Relaxed structures from a DFT study of these cases:
- the reaction O-H* + MoCl5 → O-MoCl4* + HCl at a full inhibitor layer of butylphosphonic acid (bound by BuPO3H2 + OH* → PC4H10O3* + H2O; 3.4 per nm²), less one molecule per cell, on amorphous SiO2 with 4.1 OH per nm²
- MoCl5 adsorbed on a full inhibitor layer of butylphosphonic acid (bound by BuPO3H2 + OH* → PC4H10O3* + H2O; 3.4 per nm²), less one molecule per cell, on amorphous SiO2 with 4.1 OH per nm²
- the reaction O-H* + MoCl5 → O-MoCl4* + HCl at a full inhibitor layer of butylphosphonic acid (bound by BuPO3H2 + OH* → PC4H10O3* + H2O; 3.4 per nm²) on amorphous SiO2 with 4.1 OH per nm²
- the reaction [C4H9O3P]H* + MoCl5 → [C4H9O3P]MoCl4* + HCl at a full inhibitor layer of butylphosphonic acid (bound by BuPO3H2 + OH* → PC4H10O3* + H2O; 3.4 per nm²), less one molecule per cell, on amorphous SiO2 with 4.1 OH per nm²
- the reaction [C4H9O3P]H* + MoCl5 → [C4H9O3P]MoCl4* + HCl at a full inhibitor layer of butylphosphonic acid (bound by BuPO3H2 + OH* → PC4H10O3* + H2O; 3.4 per nm²) on amorphous SiO2 with 4.1 OH per nm²
- MoCl5 adsorbed on a full inhibitor layer of butylphosphonic acid (bound by BuPO3H2 + OH* → PC4H10O3* + H2O; 3.4 per nm²) on amorphous SiO2 with 4.1 OH per nm²

They can include metastable forms and reference structures, such as a clean host or a free molecule. Learned potentials proposed many of the starting structures, and made any amorphous part.

A slab (C20H57O70P5Si29), relaxed in r2SCAN+rVV10 with the first 34 atoms held:
181
Lattice="12.0481 0 0 -0.1842 12.0409 0 0 0 30" pbc="T T F"
H 6.495 8.504 6
H 1.397 2.37 6.221
H 5.891 4.253 6.189
H 11.44 11.547 6.236
O 0.269 11.591 6.618
O 0.771 2.226 6.933
O 8.161 3.645 7.092
H 10.633 4.226 7.212
Si 6.606 3.958 7.436
Si 6.571 8.685 7.449
Si 0.771 0.764 7.654
O 7.192 10.182 7.744
H 2.94 4.14 7.884
Si 9.444 3.98 8.027
O 5.941 2.668 8.148
O 7.549 7.546 8.092
O 5.076 8.57 8.086
O 2.237 0.405 8.21
O 6.488 5.182 8.481
O 9.145 0.083 8.704
O 11.695 0.874 8.784
O 9.067 5.368 8.81
O 3.884 10.753 8.875
O 9.703 2.679 8.951
Si 7.654 6.183 8.968
Si 7.948 10.878 9.001
Si 3.326 0.06 9.346
Si 10.2 1.178 9.301
Si 4.285 9.267 9.312
O 8.806 9.659 9.647
O 2.968 8.441 9.835
O 6.863 11.426 10.101
O 5.329 9.28 10.562
O 2.308 11.819 10.685
Si 2.966 4.289 9.345
O 2.975 5.885 9.505
O 4.478 1.157 9.66
Si 5.352 2.521 9.664
O 4.337 3.727 9.988
O 1.739 3.621 10.183
O 7.317 6.476 10.514
Si 2.858 7.034 10.599
O 6.521 2.659 10.792
O 10.277 1.042 10.898
Si 9.25 9.494 11.197
O 1.425 6.843 11.349
O 10.753 9.999 11.405
O 4.152 7.04 11.595
O 11.705 3.141 11.668
Si 1.262 3.291 11.706
O 9.046 7.984 11.736
Si 7.125 11.469 11.709
O 9.027 3.126 11.823
Si 7.689 7.117 11.934
Si 4.985 8.417 11.927
Si 10.399 2.231 12.009
Si 7.555 2.471 12.032
Si 2.038 0.318 12.138
O 7.811 0.879 12.142
O 8.27 10.415 12.081
O 2.037 1.949 12.222
O 0.342 11.877 12.313
O 6.458 8.033 12.483
O 1.613 4.585 12.673
Si 11.468 10.632 12.712
O 5.919 11.126 12.747
Si 1.124 6.129 12.772
O 3.928 9.268 12.816
O 7.976 5.947 13.011
O 0.379 9.392 13.183
O 11.63 6.217 13.32
O 2.768 11.636 13.279
O 10.574 1.601 13.444
O 7.003 2.894 13.504
O 1.893 7.138 13.833
O 10.409 11.159 13.799
Si 3.367 10.282 13.944
H 3.879 6.881 14.344
Si 1.126 8.531 14.315
Si 5.94 11.317 14.368
O 4.797 7.176 14.475
Si 10.164 0.509 14.646
Si 8.311 5.902 14.58
O 6.162 0.805 14.773
Si 7.276 1.991 14.847
Si 11.168 6.65 14.824
O 8.704 1.265 14.946
O 9.565 6.957 14.88
O 2.281 9.501 14.893
O 4.591 10.647 14.934
O 8.763 4.446 15.038
O 7.22 10.499 15.014
O -0.061 7.987 15.299
O 7.034 6.539 15.392
O 11.417 0.968 15.643
H 9.013 8.451 15.71
O 11.558 5.451 15.839
P 5.499 6.556 15.753
H 9.18 4.282 15.925
O 9.438 11.308 15.965
O 4.909 5.261 16.118
O 6.921 2.777 16.231
P 8.223 10.465 16.224
H 4.397 3.702 16.25
O 8.594 8.96 16.435
O 4.413 2.773 16.581
H 5.691 8.743 16.56
H 3.248 7.931 16.694
C 5.374 7.803 17.021
P 11.836 1.14 17.13
H 0.964 11.291 17.112
O 0.907 2.133 17.22
P 5.768 2.497 17.321
O 10.078 4.095 17.337
P 11.277 5.007 17.349
C 3.938 7.924 17.543
H 11.343 10.884 17.491
H 0.734 3.348 17.577
H 7.212 12.003 17.644
H 3.972 10.065 17.739
C 7.432 10.933 17.723
C 0.105 11.576 17.732
H 10.289 2.493 17.785
H 10.136 7.039 17.817
H 6.087 7.565 17.814
H 6.452 10.453 17.793
O 5.796 1.15 17.912
O 0.523 4.408 17.888
O 10.568 1.548 17.964
H 6.434 4.686 18.019
H 3.694 7.038 18.138
H 11.875 7.166 18.076
C 11.002 6.527 18.253
C 3.716 9.197 18.357
C 6.054 3.8 18.531
H 4.008 4.465 18.617
H 2.646 9.287 18.577
H 9.334 10.897 18.765
H 2.579 11.875 18.94
C 8.288 10.639 18.959
H 6.843 3.434 19.195
H 8.264 9.564 19.169
C 0.473 11.518 19.218
C 4.782 4.129 19.314
H 1.86 1.262 19.361
H 5.575 9.129 19.496
H 0.563 10.462 19.498
C 1.953 0.196 19.582
C 4.499 9.232 19.663
H 4.395 3.219 19.786
C 10.794 6.303 19.751
H 11.694 11.918 19.815
H 9.879 5.723 19.908
H 5.414 6.098 19.902
H 8.115 0.449 19.971
H 11.618 5.701 20.145
H 9.923 8.243 20.085
H 4.342 10.175 20.188
C 7.808 11.422 20.175
H 4.191 8.418 20.325
H 6.734 11.264 20.311
C 5.002 5.199 20.376
H 2.962 5.93 20.417
H 11.648 8.172 20.372
C 10.713 7.619 20.517
C 2.132 12.036 21.046
H 5.759 4.856 21.089
C 3.716 5.549 21.112
H 3.258 0.49 21.292
H 2.241 10.974 21.285
H 9.643 11.175 21.307
C 8.566 11.028 21.434
H 3.294 4.667 21.597
H 1.543 0.401 21.703
H 8.405 9.974 21.676
H 3.882 6.307 21.88
C 10.459 7.417 22.003
H 9.512 6.9 22.172
H 8.25 11.619 22.295
H 11.249 6.813 22.456
H 10.42 8.369 22.534

A slab (C20H57O70P5Si29), relaxed in r2SCAN+rVV10 with the first 34 atoms held:
181
Lattice="12.0481 0 0 -0.1842 12.0409 0 0 0 30" pbc="T T F"
H 6.495 8.504 6
H 1.397 2.37 6.221
H 5.891 4.253 6.189
H 11.44 11.547 6.236
O 0.269 11.591 6.618
O 0.771 2.226 6.933
O 8.161 3.645 7.092
H 10.633 4.226 7.212
Si 6.606 3.958 7.436
Si 6.571 8.685 7.449
Si 0.771 0.764 7.654
O 7.192 10.182 7.744
H 2.94 4.14 7.884
Si 9.444 3.98 8.027
O 5.941 2.668 8.148
O 7.549 7.546 8.092
O 5.076 8.57 8.086
O 2.237 0.405 8.21
O 6.488 5.182 8.481
O 9.145 0.083 8.704
O 11.695 0.874 8.784
O 9.067 5.368 8.81
O 3.884 10.753 8.875
O 9.703 2.679 8.951
Si 7.654 6.183 8.968
Si 7.948 10.878 9.001
Si 3.326 0.06 9.346
Si 10.2 1.178 9.301
Si 4.285 9.267 9.312
O 8.806 9.659 9.647
O 2.968 8.441 9.835
O 6.863 11.426 10.101
O 5.329 9.28 10.562
O 2.308 11.819 10.685
Si 2.996 4.299 9.332
O 3.008 5.894 9.473
O 4.474 1.162 9.663
Si 5.357 2.52 9.664
O 4.361 3.74 9.991
O 1.777 3.62 10.161
O 7.311 6.471 10.515
Si 2.85 7.028 10.579
O 6.522 2.659 10.799
O 10.331 1.085 10.902
Si 9.201 9.484 11.211
O 1.404 6.808 11.286
O 10.692 10.019 11.427
O 11.724 3.245 11.591
O 4.131 7.039 11.588
Si 1.287 3.319 11.681
O 9.025 7.973 11.744
Si 7.107 11.485 11.713
O 9.046 3.155 11.79
Si 4.988 8.393 11.925
O 7.921 0.875 12.034
Si 10.449 2.321 11.958
Si 7.598 2.449 11.994
Si 7.687 7.078 11.955
Si 2.009 0.318 12.121
O 8.187 10.368 12.098
O 2.004 1.95 12.213
O 0.308 11.88 12.277
O 6.431 7.958 12.518
O 1.667 4.593 12.654
Si 1.125 6.13 12.735
Si 11.468 10.619 12.703
O 5.879 11.314 12.767
O 4.015 9.255 12.892
O 8.042 5.901 12.988
O 0.389 9.398 13.144
O 11.631 6.181 13.278
O 2.722 11.616 13.251
O 10.747 1.732 13.418
O 7.064 2.786 13.5
H 4.586 4.985 13.837
O 1.877 7.159 13.762
O 10.45 11.168 13.84
Si 3.347 10.29 13.948
O 5.14 5.726 14.112
Si 1.119 8.52 14.282
Si 5.903 11.353 14.409
Si 10.289 0.593 14.478
O 9.295 4.16 14.521
Si 8.538 5.561 14.479
O 8.733 0.926 14.71
Si 7.432 1.868 14.809
Si 11.25 6.572 14.827
O 2.266 9.49 14.872
O 7.083 10.368 14.931
O 6.214 0.81 14.975
O 9.636 6.704 14.987
O 4.504 10.773 14.954
O -0.082 7.982 15.242
H 9.743 3.886 15.387
O 7.245 5.71 15.476
P 5.672 5.566 15.602
O 11.181 0.844 15.801
O 11.929 5.479 15.801
H 5.351 7.904 15.846
H 8.712 8.087 15.879
H 3.067 6.935 15.954
O 7.542 2.793 16.132
O 5.208 4.319 16.238
H 11.479 10.328 16.197
O 7.945 8.487 16.327
P 7.874 10.067 16.282
O 9.185 10.731 16.313
C 5.148 7.032 16.475
O 1.017 3.499 16.674
O 10.485 3.611 16.711
H 1.036 10.719 16.848
P 11.787 4.322 16.877
C 3.668 6.946 16.866
H 0.969 2.492 17.059
C -0.036 10.713 17.066
P 11.716 0.396 17.218
H 3.487 9.052 17.316
H 5.361 3.002 17.371
H 3.483 5.99 17.366
H 5.797 7.119 17.351
H 5.818 9.917 17.466
H 6.543 11.529 17.543
O 0.856 1.236 17.563
C 6.758 10.458 17.617
P 7.39 2.532 17.689
H 2.132 8.08 17.84
C 3.226 8.092 17.776
O 5.846 2.334 17.916
H 7.188 4.848 18.004
H -0.111 8.785 17.969
H 9.656 0.864 18.079
H 8.868 4.308 18.061
O 8.149 1.353 18.163
O 10.585 0.529 18.269
C 11.713 9.817 18.266
C 7.859 4.091 18.421
C 11.887 5.151 18.463
H 0.791 5.692 18.496
H 11.085 5.897 18.518
H 10.64 9.854 18.477
C 7.371 10.154 18.985
H 8.371 10.597 19.035
H 7.496 9.07 19.097
C 3.809 8 19.181
H 4.9 8.066 19.176
H 1.521 10.236 19.265
H 0.492 3.367 19.487
C 0.458 10.16 19.519
H 10.817 3.64 19.567
C 11.786 4.15 19.615
H 3.539 7.05 19.652
H 3.44 8.805 19.818
C 7.799 4.11 19.946
H 0.16 11.15 19.881
H 5.489 10.366 20.012
H 6.507 11.794 20.049
H 9.099 5.814 20.084
H 7.395 6.215 20.094
C 6.525 10.704 20.127
H 6.803 3.809 20.29
H 0.603 8.136 20.279
H 8.503 3.377 20.352
C 8.128 5.499 20.485
C 0.259 9.12 20.612
H 11.25 9.026 20.874
C 11.958 4.804 20.981
H 0.888 5.295 21.024
H 11.214 5.599 21.103
H 0.807 9.373 21.522
C 7.058 10.276 21.487
H 7.039 9.187 21.589
H 8.092 10.601 21.623
H 0.547 3.018 22.03
C 8.154 5.561 22.004
H 10.859 3.301 22.089
C 11.833 3.796 22.114
H 6.467 10.696 22.302
H 8.903 4.877 22.41
H 7.186 5.279 22.425
H 8.393 6.564 22.359
H 11.943 4.272 23.09

A slab (C20Cl5H57MoO70P5Si29, net moment 1 μB), relaxed in r2SCAN+rVV10 with the first 34 atoms held:
187
Lattice="12.0481 0 0 -0.1842 12.0409 0 0 0 30" pbc="T T F"
H 6.495 8.504 6
H 1.397 2.37 6.221
H 5.891 4.253 6.189
H 11.44 11.547 6.236
O 0.269 11.591 6.618
O 0.771 2.226 6.933
O 8.161 3.645 7.092
H 10.633 4.226 7.212
Si 6.606 3.958 7.436
Si 6.571 8.685 7.449
Si 0.771 0.764 7.654
O 7.192 10.182 7.744
H 2.94 4.14 7.884
Si 9.444 3.98 8.027
O 5.941 2.668 8.148
O 7.549 7.546 8.092
O 5.076 8.57 8.086
O 2.237 0.405 8.21
O 6.488 5.182 8.481
O 9.145 0.083 8.704
O 11.695 0.874 8.784
O 9.067 5.368 8.81
O 3.884 10.753 8.875
O 9.703 2.679 8.951
Si 7.654 6.183 8.968
Si 7.948 10.878 9.001
Si 3.326 0.06 9.346
Si 10.2 1.178 9.301
Si 4.285 9.267 9.312
O 8.806 9.659 9.647
O 2.968 8.441 9.835
O 6.863 11.426 10.101
O 5.329 9.28 10.562
O 2.308 11.819 10.685
Si 2.996 4.296 9.33
O 3.012 5.893 9.464
O 4.475 1.159 9.659
Si 5.357 2.517 9.667
O 4.361 3.737 9.99
O 1.768 3.623 10.149
O 7.306 6.472 10.513
Si 2.852 7.025 10.57
O 6.516 2.637 10.811
O 10.313 1.084 10.904
Si 9.198 9.479 11.21
O 1.4 6.824 11.266
O 10.684 10.027 11.425
O 11.704 3.245 11.568
O 4.133 7.031 11.578
Si 1.269 3.325 11.666
O 9.022 7.968 11.745
Si 7.102 11.475 11.715
O 9.022 3.15 11.807
Si 4.983 8.387 11.919
Si 10.434 2.325 11.954
Si 7.578 2.436 12.022
Si 7.683 7.074 11.953
Si 2.006 0.326 12.118
O 7.907 0.86 12.077
O 8.18 10.356 12.097
O 1.984 1.955 12.192
O 0.306 11.888 12.277
O 6.423 7.948 12.523
O 1.63 4.606 12.629
Si 1.112 6.144 12.71
Si 11.448 10.642 12.703
O 5.876 11.277 12.768
O 3.999 9.245 12.879
O 8.037 5.887 12.98
O 11.613 6.215 13.24
O 0.351 9.414 13.162
O 2.724 11.619 13.246
O 10.732 1.758 13.422
O 7.047 2.774 13.527
O 1.86 7.173 13.742
O 10.419 11.212 13.818
Si 3.342 10.288 13.934
H 4.584 4.891 13.963
O 5.09 5.713 14.142
Si 1.105 8.529 14.274
Si 5.914 11.307 14.408
Si 10.286 0.626 14.494
Si 8.52 5.583 14.482
O 9.214 4.156 14.607
Cl 3.751 2.888 14.736
O 8.756 1.016 14.812
Si 7.393 1.871 14.849
Si 11.249 6.58 14.794
O 2.255 9.498 14.859
O 7.095 10.321 14.934
O 4.51 10.731 14.948
O 6.243 0.744 14.995
O 9.637 6.717 14.956
O -0.081 7.976 15.249
H 9.682 3.919 15.471
O 7.235 5.825 15.47
P 5.669 5.751 15.606
H 4.461 3.618 15.683
O 11.902 5.446 15.732
H 5.345 8.108 15.67
O 11.233 0.865 15.787
H 8.789 8.06 15.814
H 3.071 7.159 15.939
O 7.326 2.795 16.185
P 7.962 10.047 16.242
H 11.548 10.338 16.171
O 9.263 10.729 16.209
O 8.053 8.473 16.304
O 5.219 4.59 16.426
C 5.171 7.281 16.365
O 0.974 3.518 16.7
O 10.443 3.686 16.812
C 3.71 7.212 16.822
H 1.102 10.764 16.81
P 11.767 4.373 16.89
C 0.033 10.73 17.037
H 0.932 2.511 17.078
P 11.748 0.398 17.204
H 5.854 7.429 17.208
H 3.584 9.328 17.209
H 3.552 6.278 17.37
H 5.946 10.003 17.523
O 0.864 1.259 17.584
P 7.328 2.564 17.749
C 3.311 8.391 17.706
C 6.946 10.428 17.653
H 6.852 11.518 17.678
H 2.22 8.407 17.795
Cl 3.963 0.062 17.914
H 8.643 4.469 17.884
H 0.053 8.805 17.952
H 9.706 0.907 18.062
O 5.832 2.257 18.119
H 6.923 4.847 18.085
O 10.593 0.469 18.234
O 8.217 1.452 18.162
C 11.816 9.825 18.238
H 0.879 5.822 18.344
C 7.724 4.177 18.404
C 11.963 5.303 18.409
H 10.74 9.799 18.431
H 11.185 6.073 18.463
Cl 3.428 3.854 18.9
C 7.608 9.937 18.945
H 8.67 10.203 18.927
H 7.558 8.843 18.989
C 3.922 8.329 19.101
H 5.015 8.322 19.073
Mo 4.282 1.84 19.221
H 1.571 10.398 19.258
H 0.572 3.553 19.493
C 0.516 10.228 19.5
C 11.925 4.388 19.635
H 3.602 7.423 19.624
H 10.93 3.938 19.721
H 3.619 9.186 19.705
H 9.265 5.925 19.804
C 7.925 4.247 19.915
H 0.135 11.189 19.859
H 7.585 6.366 20.026
H 8.676 3.514 20.227
H 5.892 10.406 20.163
C 6.978 10.55 20.187
H 7.152 11.628 20.153
C 8.351 5.648 20.343
H 0.827 8.225 20.265
H 7 3.98 20.434
Cl 2.536 1.185 20.56
C 0.397 9.176 20.593
H 1.206 5.606 20.801
H 11.397 8.991 20.846
C 0.228 5.124 20.922
Cl 5.656 1.604 20.977
H 11.558 5.935 21.088
H 7.353 8.894 21.536
H 0.913 9.479 21.506
C 7.551 9.967 21.47
H 8.635 10.108 21.51
C 8.581 5.763 21.842
H 1.02 3.419 21.994
C 0.263 4.194 22.126
H 8.895 6.77 22.123
H 9.356 5.068 22.172
H 11.35 3.691 22.262
H 7.67 5.53 22.398
H 7.121 10.441 22.353
H 0.49 4.736 23.046

A slab (C20Cl4H56MoO70P5Si29, net moment 1 μB), relaxed in r2SCAN+rVV10 with the first 34 atoms held:
185
Lattice="12.0481 0 0 -0.1842 12.0409 0 0 0 30" pbc="T T F"
H 6.495 8.504 6
H 1.397 2.37 6.221
H 5.891 4.253 6.189
H 11.44 11.547 6.236
O 0.269 11.591 6.618
O 0.771 2.226 6.933
O 8.161 3.645 7.092
H 10.633 4.226 7.212
Si 6.606 3.958 7.436
Si 6.571 8.685 7.449
Si 0.771 0.764 7.654
O 7.192 10.182 7.744
H 2.94 4.14 7.884
Si 9.444 3.98 8.027
O 5.941 2.668 8.148
O 7.549 7.546 8.092
O 5.076 8.57 8.086
O 2.237 0.405 8.21
O 6.488 5.182 8.481
O 9.145 0.083 8.704
O 11.695 0.874 8.784
O 9.067 5.368 8.81
O 3.884 10.753 8.875
O 9.703 2.679 8.951
Si 7.654 6.183 8.968
Si 7.948 10.878 9.001
Si 3.326 0.06 9.346
Si 10.2 1.178 9.301
Si 4.285 9.267 9.312
O 8.806 9.659 9.647
O 2.968 8.441 9.835
O 6.863 11.426 10.101
O 5.329 9.28 10.562
O 2.308 11.819 10.685
Si 2.996 4.296 9.332
O 3.014 5.892 9.461
O 4.475 1.16 9.661
Si 5.359 2.517 9.667
O 4.36 3.736 9.992
O 1.773 3.623 10.162
O 7.308 6.477 10.51
Si 2.857 7.023 10.57
O 6.518 2.644 10.809
O 10.321 1.085 10.903
Si 9.204 9.482 11.209
O 1.409 6.804 11.271
O 10.691 10.032 11.417
O 11.72 3.233 11.598
O 4.14 7.029 11.575
Si 1.283 3.317 11.681
O 9.033 7.971 11.742
Si 7.105 11.476 11.715
O 9.031 3.149 11.805
Si 4.992 8.385 11.92
Si 10.437 2.317 11.965
Si 7.584 2.441 12.018
Si 7.693 7.076 11.95
Si 2.014 0.321 12.123
O 7.909 0.865 12.065
O 8.187 10.362 12.097
O 2.012 1.953 12.212
O 0.311 11.895 12.283
O 6.44 7.964 12.512
O 1.66 4.595 12.651
Si 1.12 6.132 12.718
Si 11.458 10.639 12.697
O 5.877 11.285 12.767
O 4.003 9.24 12.878
O 8.046 5.884 12.967
O 0.374 9.414 13.141
O 11.621 6.191 13.245
O 2.732 11.614 13.249
O 10.717 1.738 13.43
O 7.043 2.778 13.521
O 1.865 7.165 13.747
H 4.517 5.16 13.829
O 10.427 11.191 13.819
Si 3.347 10.277 13.937
O 5.133 5.86 14.081
Si 1.108 8.526 14.267
Si 5.906 11.325 14.408
Si 10.268 0.599 14.497
Si 8.512 5.568 14.474
O 9.229 4.148 14.575
O 8.725 0.973 14.784
Si 7.387 1.871 14.843
Si 11.241 6.576 14.793
O 9.63 6.706 14.95
O 2.257 9.491 14.86
O 7.102 10.363 14.937
O 4.512 10.73 14.949
O 6.195 0.78 14.973
O -0.095 7.982 15.224
H 9.691 3.904 15.441
O 7.228 5.784 15.454
P 5.647 5.673 15.58
O 11.203 0.849 15.796
O 11.907 5.472 15.758
H 5.406 8.03 15.809
H 8.77 8.06 15.794
H 3.097 7.115 15.949
H 11.58 10.336 16.145
O 7.385 2.769 16.192
O 5.159 4.442 16.212
P 7.966 10.054 16.239
O 9.274 10.724 16.208
O 8.035 8.48 16.279
C 5.184 7.167 16.446
O 0.976 3.48 16.58
O 10.451 3.667 16.776
H 1.118 10.752 16.828
P 11.782 4.338 16.856
C 3.71 7.134 16.854
H 0.944 2.488 16.996
C 0.044 10.716 17.029
P 11.753 0.383 17.2
H 3.586 9.249 17.242
H 5.845 7.239 17.315
H 3.507 6.196 17.378
O 0.876 1.252 17.546
H 5.959 9.99 17.525
C 3.308 8.313 17.738
C 6.952 10.433 17.652
H 6.838 11.521 17.668
P 7.362 2.56 17.754
H 2.216 8.332 17.819
Cl 3.988 0.019 17.935
H 8.616 4.5 17.87
H 0.029 8.776 17.905
H 6.884 4.836 18.025
H 9.741 0.916 18.103
O 5.875 2.193 18.103
O 8.277 1.486 18.211
C 11.798 9.792 18.208
O 10.62 0.45 18.253
C 7.696 4.197 18.382
C -0.044 5.184 18.419
H 0.936 5.675 18.394
H 10.719 9.774 18.385
H 11.249 5.976 18.495
Cl 3.436 3.807 18.771
C 7.618 9.961 18.948
H 8.671 10.261 18.94
H 7.6 8.866 18.989
C 3.91 8.254 19.136
H 5.003 8.264 19.114
Mo 4.315 1.834 19.202
H 1.546 10.317 19.267
H 0.557 3.389 19.466
C 0.485 10.158 19.49
H 10.905 3.766 19.611
C 11.903 4.219 19.601
H 3.6 7.342 19.655
H 3.59 9.105 19.741
H 9.275 5.931 19.779
C 7.867 4.311 19.893
H 7.608 6.446 19.921
H 0.112 11.116 19.866
H 5.873 10.384 20.142
H 8.587 3.566 20.246
H 0.759 8.132 20.211
C 6.956 10.551 20.184
H 7.107 11.633 20.162
C 8.331 5.709 20.29
H 6.923 4.09 20.399
Cl 2.564 1.183 20.543
C 0.335 9.081 20.555
H 11.328 8.903 20.787
C 0.126 4.903 20.935
H 1.128 5.349 20.913
Cl 5.672 1.666 20.982
H 11.474 5.737 21.064
H 7.34 8.892 21.527
H 0.839 9.354 21.483
C 7.521 9.969 21.471
H 8.601 10.129 21.529
C 8.509 5.864 21.794
H 0.752 3.137 22.021
H 11.075 3.473 22.138
C 0.016 3.939 22.108
H 8.869 6.861 22.054
H 9.229 5.138 22.178
H 7.564 5.702 22.319
H 7.068 10.428 22.352
H 0.177 4.444 23.061

A slab (C16Cl5H48MoO68P4Si29, net moment 1 μB), relaxed in r2SCAN+rVV10 with the first 34 atoms held:
171
Lattice="12.0481 0 0 -0.1842 12.0409 0 0 0 30" pbc="T T F"
H 6.495 8.504 6
H 1.397 2.37 6.221
H 5.891 4.253 6.189
H 11.44 11.547 6.236
O 0.269 11.591 6.618
O 0.771 2.226 6.933
O 8.161 3.645 7.092
H 10.633 4.226 7.212
Si 6.606 3.958 7.436
Si 6.571 8.685 7.449
Si 0.771 0.764 7.654
O 7.192 10.182 7.744
H 2.94 4.14 7.884
Si 9.444 3.98 8.027
O 5.941 2.668 8.148
O 7.549 7.546 8.092
O 5.076 8.57 8.086
O 2.237 0.405 8.21
O 6.488 5.182 8.481
O 9.145 0.083 8.704
O 11.695 0.874 8.784
O 9.067 5.368 8.81
O 3.884 10.753 8.875
O 9.703 2.679 8.951
Si 7.654 6.183 8.968
Si 7.948 10.878 9.001
Si 3.326 0.06 9.346
Si 10.2 1.178 9.301
Si 4.285 9.267 9.312
O 8.806 9.659 9.647
O 2.968 8.441 9.835
O 6.863 11.426 10.101
O 5.329 9.28 10.562
O 2.308 11.819 10.685
Si 3.009 4.304 9.332
O 3.015 5.898 9.471
O 4.473 1.163 9.661
Si 5.361 2.515 9.67
O 4.376 3.743 9.989
O 1.789 3.624 10.157
O 7.302 6.456 10.516
Si 2.853 7.028 10.583
O 6.512 2.622 10.835
O 10.316 1.093 10.904
Si 9.2 9.459 11.205
O 1.411 6.81 11.295
O 10.699 9.98 11.409
O 11.71 3.273 11.543
O 4.129 7.038 11.593
Si 1.278 3.333 11.67
O 9.011 7.95 11.731
Si 7.104 11.457 11.716
O 9.025 3.152 11.823
Si 10.449 2.348 11.931
Si 4.973 8.401 11.923
Si 7.591 2.416 12.029
Si 7.668 7.067 11.959
Si 1.99 0.319 12.116
O 7.92 0.844 12.102
O 8.197 10.355 12.082
O 1.963 1.949 12.202
O 0.29 11.869 12.27
O 6.408 7.945 12.521
O 1.646 4.592 12.655
Si 1.142 6.137 12.749
Si 11.454 10.599 12.687
O 5.867 11.258 12.742
O 3.97 9.263 12.859
O 8.012 5.895 13.009
O 0.377 9.395 13.153
O 11.653 6.195 13.3
O 2.705 11.635 13.252
O 10.77 1.783 13.4
O 7.089 2.744 13.565
O 1.892 7.176 13.768
O 10.387 11.174 13.779
Si 3.342 10.307 13.935
H 5.76 4.212 13.986
O 5.353 5.079 14.154
Si 1.134 8.537 14.292
Si 10.368 0.612 14.428
Si 5.96 11.221 14.395
Si 8.48 5.755 14.548
O 9.114 4.286 14.773
Si 11.216 6.651 14.808
O 7.135 10.21 14.795
O 8.866 0.995 14.882
Si 7.465 1.79 14.858
O 9.624 6.871 14.892
H 3.944 7.108 14.909
O 2.26 9.526 14.877
O 4.512 10.757 14.925
O 6.311 0.684 14.963
H 5.479 7.963 15.085
O -0.05 8.01 15.269
O 7.231 6.066 15.544
P 5.672 5.678 15.594
C 4.808 7.244 15.565
O 11.38 0.598 15.693
H 9.454 4.163 15.69
H 7.535 10.252 15.68
O 11.717 5.492 15.84
O 7.354 2.684 16.233
O 0.773 2.392 16.721
O 5.393 4.786 16.728
H 2.366 6.959 16.791
H 4.096 8.807 16.827
C 4.361 7.753 16.939
P 11.847 1.305 17.026
O 10.096 4.289 17.315
P 11.324 5.165 17.344
Cl 8.779 10.524 17.447
H 1.016 11.494 17.445
H 0.741 3.609 17.502
C 3.177 6.996 17.531
H 10.353 2.779 17.613
H 10.274 7.251 17.599
H 5.201 7.73 17.644
H 5.203 1.049 17.734
O 5.375 2.024 17.723
P 6.889 2.36 17.691
H 3.458 5.957 17.72
O 10.556 1.799 17.752
Cl 5.457 11.055 17.912
O 0.52 4.515 17.981
H 7.479 4.586 18.013
H -0.068 7.312 18.023
C 0.253 12.02 18.029
O 7.684 1.118 18.152
C 11.062 6.729 18.154
H 11.469 11.328 18.19
H 2.476 1.76 18.408
H 2.265 8.647 18.611
C 7.268 3.768 18.703
C 2.679 7.654 18.811
H 3.112 0.236 19.005
C 2.424 1.056 19.244
H 8.202 3.52 19.219
H 5.219 4.244 19.151
Mo 7.462 11.474 19.183
H 1.909 7.051 19.299
C 1.01 0.495 19.359
H 6.594 6.263 19.545
H 3.496 7.785 19.525
C 10.683 6.633 19.631
H 9.852 8.613 19.647
C 6.166 4.168 19.688
H 9.736 6.092 19.729
H 0.339 1.258 19.77
H 0.816 11.715 20.082
H 11.437 6.052 20.173
C 10.549 8.021 20.249
H 11.517 8.533 20.186
Cl 7.132 9.46 20.158
C 6.49 5.508 20.335
Cl 9.398 11.95 20.315
H 3.886 2.133 20.427
C 2.87 1.75 20.523
H 6.052 3.397 20.456
Cl 6.401 0.542 20.789
H 2.213 2.592 20.754
H 7.461 5.451 20.839
H 4.439 5.98 20.839
C 5.416 5.938 21.324
H 2.852 1.066 21.375
H 5.627 6.925 21.739
C 10.076 7.978 21.694
H 9.101 7.49 21.769
H 9.975 8.983 22.106
H 5.344 5.232 22.154
H 10.775 7.423 22.323
